Relaxed crystal structures

Zr6FeSb2 (P-62m), relaxed in r2SCAN:
{"group": "P-62m", "cell": {"a": 7.773, "c": 3.699}, "sites": [["Zr", "3f", 0.4039, 0, 0], ["Zr", "3g", 0.7605, 0, 0.5], ["Fe", "1a", 0, 0, 0], ["Sb", "2d", "1/3", "2/3", 0.5]]}
